Relaxed crystal structures

SrTcAsF (P4/nmm), relaxed in r2SCAN:
{"group": "P4/nmm", "origin": 2, "cell": {"a": 4.012, "c": 9.199}, "sites": [["Sr", "2c", 0.25, 0.25, 0.3446], ["Tc", "2a", 0.75, 0.25, 0], ["As", "2c", 0.25, 0.25, 0.8361], ["F", "2b", 0.75, 0.25, 0.5]]}

SrCrTeF (P4/nmm), relaxed in r2SCAN:
{"group": "P4/nmm", "origin": 2, "cell": {"a": 4.33, "c": 9.329}, "sites": [["Sr", "2c", 0.25, 0.25, 0.3608], ["Cr", "2a", 0.75, 0.25, 0], ["Te", "2c", 0.25, 0.25, 0.8127], ["F", "2b", 0.75, 0.25, 0.5]]}

SrCrAsF (P4/nmm), relaxed in r2SCAN:
{"group": "P4/nmm", "origin": 2, "cell": {"a": 4.03, "c": 9.321}, "sites": [["Sr", "2c", 0.25, 0.25, 0.3471], ["Cr", "2a", 0.75, 0.25, 0], ["As", "2c", 0.25, 0.25, 0.8331], ["F", "2b", 0.75, 0.25, 0.5]]}

SrCoAsF (P4/nmm), relaxed in r2SCAN:
{"group": "P4/nmm", "origin": 2, "cell": {"a": 4.015, "c": 8.567}, "sites": [["Sr", "2c", 0.25, 0.25, 0.3331], ["Co", "2a", 0.75, 0.25, 0], ["As", "2c", 0.25, 0.25, 0.8649], ["F", "2b", 0.75, 0.25, 0.5]]}
